Relaxed crystal structures

K2PdPb (Fm-3m), relaxed in r2SCAN:
{"group": "Fm-3m", "cell": {"a": 7.981}, "sites": [["Pb", "4a", 0, 0, 0], ["Pd", "4b", 0.5, 0.5, 0.5], ["K", "8c", 0.25, 0.25, 0.25]]}

K2PtHg (Fm-3m), relaxed in LDA:
{"group": "Fm-3m", "cell": {"a": 7.444}, "sites": [["Hg", "4a", 0, 0, 0], ["Pt", "4b", 0.5, 0.5, 0.5], ["K", "8c", 0.25, 0.25, 0.25]]}

NaLi2Ir (Fm-3m), relaxed in LDA:
{"group": "Fm-3m", "cell": {"a": 6.108}, "sites": [["Ir", "4a", 0, 0, 0], ["Na", "4b", 0.5, 0.5, 0.5], ["Li", "8c", 0.25, 0.25, 0.25]]}

Na2PdPt (Fm-3m), relaxed in LDA:
{"group": "Fm-3m", "cell": {"a": 6.373}, "sites": [["Pt", "4a", 0, 0, 0], ["Pd", "4b", 0.5, 0.5, 0.5], ["Na", "8c", 0.25, 0.25, 0.25]]}

Li2MgRu (Fm-3m), relaxed in r2SCAN:
{"group": "Fm-3m", "cell": {"a": 6.102}, "sites": [["Ru", "4a", 0, 0, 0], ["Mg", "4b", 0.5, 0.5, 0.5], ["Li", "8c", 0.25, 0.25, 0.25]]}

Li3Ir (Fm-3m), relaxed in LDA:
{"group": "Fm-3m", "cell": {"a": 5.805}, "sites": [["Ir", "4a", 0, 0, 0], ["Li", "4b", 0.5, 0.5, 0.5], ["Li", "8c", 0.25, 0.25, 0.25]]}
